Relaxed structures: Re(0001) on TaN(110) (rock salt structure)

The metal film is strained to fit the substrate, and the learned potential PET-MAD placed it. DFT then relaxed the substrate's upper half and the film's two nearest planes, with the rest of the film rigid.

The substrate's slab alone (30 N and 30 Ta atoms), relaxed in r2SCAN+rVV10:
60
Lattice="3.1021 4.387 0 -9.3063 8.7741 0 0 0 27.513" pbc="T T F"
N 0 2.274 5.5
N -6.204 6.661 5.5
N -3.102 6.661 5.5
N 0 6.661 5.5
N -6.204 11.048 5.5
Ta 0 0.008 5.679
Ta -3.102 4.395 5.679
Ta 0 4.395 5.679
Ta -6.204 8.782 5.679
Ta -3.102 8.782 5.679
Ta -1.551 2.477 6.866
Ta 1.551 2.477 6.866
Ta -4.653 6.864 6.866
Ta -1.551 6.864 6.866
Ta -4.653 11.251 6.866
N -4.653 4.756 7.075
N -1.551 4.756 7.075
N 1.551 4.756 7.075
N -7.755 9.143 7.075
N -4.653 9.143 7.075
Ta 0 0 8.581
N 0 2.194 8.581
Ta -3.102 4.387 8.581
Ta 0 4.387 8.581
N -6.204 6.58 8.581
N -3.102 6.581 8.581
N 0 6.58 8.581
Ta -6.204 8.774 8.581
Ta -3.102 8.774 8.581
N -6.204 10.968 8.581
Ta -1.554 2.494 10.021
Ta -1.557 6.868 10.039
Ta 1.576 2.465 10.053
N -4.646 4.669 10.117
N 1.541 4.689 10.082
Ta -4.679 6.841 10.053
N -7.78 9.082 10.143
Ta -4.631 11.274 10.05
N -1.56 4.675 10.177
N -4.619 9.054 10.159
N -0.017 2.346 11.606
N -6.174 6.691 11.621
N -3.112 6.725 11.619
N 0.02 6.742 11.6
N -6.219 11.021 11.593
Ta -0.091 0.144 11.783
Ta 0.061 4.538 11.832
Ta -6.215 8.891 11.847
Ta -3.122 4.552 11.9
Ta -3.039 8.921 11.886
Ta 1.532 2.479 13.05
N -1.527 4.552 13.028
N -4.65 8.958 13.034
Ta -4.651 11.404 13.013
Ta -1.569 2.062 13.1
Ta -4.648 6.531 13.101
Ta -1.534 6.968 13.076
N -7.771 9.05 13.226
N 1.535 4.489 13.485
N -4.645 4.558 13.5

The substrate's slab alone (30 N and 30 Ta atoms), relaxed in r2SCAN+rVV10:
60
Lattice="3.1021 4.387 0 -9.3063 8.7741 0 0 0 27.513" pbc="T T F"
N 0 2.274 5.5
N -6.204 6.661 5.5
N -3.102 6.661 5.5
N 0 6.661 5.5
N -6.204 11.048 5.5
Ta 0 0.008 5.679
Ta -3.102 4.395 5.679
Ta 0 4.395 5.679
Ta -6.204 8.782 5.679
Ta -3.102 8.782 5.679
Ta -1.551 2.477 6.866
Ta 1.551 2.477 6.866
Ta -4.653 6.864 6.866
Ta -1.551 6.864 6.866
Ta -4.653 11.251 6.866
N -4.653 4.756 7.075
N -1.551 4.756 7.075
N 1.551 4.756 7.075
N -7.755 9.143 7.075
N -4.653 9.143 7.075
Ta 0 0 8.581
N 0 2.194 8.581
Ta -3.102 4.387 8.581
Ta 0 4.387 8.581
N -6.204 6.58 8.581
N -3.102 6.581 8.581
N 0 6.58 8.581
Ta -6.204 8.774 8.581
Ta -3.102 8.774 8.581
N -6.204 10.968 8.581
Ta -1.549 2.454 10.081
Ta 1.554 2.455 10.081
N -4.656 4.666 10.107
N -1.553 4.666 10.107
N 1.549 4.666 10.107
Ta -4.651 6.842 10.08
Ta -1.549 6.842 10.081
N -7.758 9.053 10.107
N -4.655 9.053 10.107
Ta -4.651 11.229 10.081
N 0.001 2.113 11.584
N -6.204 6.499 11.584
N -3.101 6.5 11.583
N 0.001 6.5 11.584
N -6.204 10.886 11.584
Ta -3.112 4.389 11.813
Ta -0.01 4.389 11.813
Ta 3.092 4.389 11.813
Ta -6.214 8.776 11.813
Ta -3.112 8.776 11.813
Ta -1.555 2.449 12.994
Ta 1.547 2.45 12.994
Ta -4.657 6.837 12.994
Ta -1.555 6.837 12.994
Ta -4.657 11.224 12.994
N -4.659 4.589 13.179
N -1.557 4.589 13.18
N 1.545 4.59 13.18
N -7.761 8.976 13.18
N -4.659 8.976 13.179

The strained film alone (40 Re atoms), relaxed in r2SCAN+rVV10:
40
Lattice="3.1021 4.387 0 -9.3063 8.7741 0 0 0 27.513" pbc="T T F"
Re -1.333 1.372 15.533
Re 0.218 3.565 15.533
Re -2.574 4.004 15.533
Re -1.023 6.197 15.533
Re -3.815 6.636 15.533
Re -6.607 7.075 15.533
Re -2.264 8.83 15.533
Re -5.056 9.268 15.533
Re -7.848 9.707 15.533
Re -6.296 11.901 15.533
Re 0.15 1.936 17.603
Re 1.701 4.13 17.603
Re -1.091 4.568 17.603
Re -3.883 5.007 17.603
Re 0.46 6.762 17.603
Re -2.332 7.201 17.603
Re -5.124 7.639 17.603
Re -7.915 8.078 17.603
Re -3.573 9.833 17.603
Re -6.364 10.271 17.603
Re -1.371 1.348 19.852
Re 0.18 3.542 19.852
Re -2.612 3.981 19.852
Re -1.061 6.174 19.852
Re -3.853 6.613 19.852
Re -6.644 7.051 19.852
Re -2.302 8.806 19.852
Re -5.093 9.245 19.852
Re -7.885 9.684 19.852
Re -6.334 11.877 19.852
Re 0.077 1.933 22.077
Re 1.628 4.127 22.077
Re -1.164 4.566 22.077
Re -3.956 5.004 22.077
Re 0.387 6.759 22.077
Re -2.405 7.198 22.077
Re -5.197 7.636 22.077
Re -7.989 8.075 22.077
Re -3.646 9.83 22.077
Re -6.438 10.269 22.077
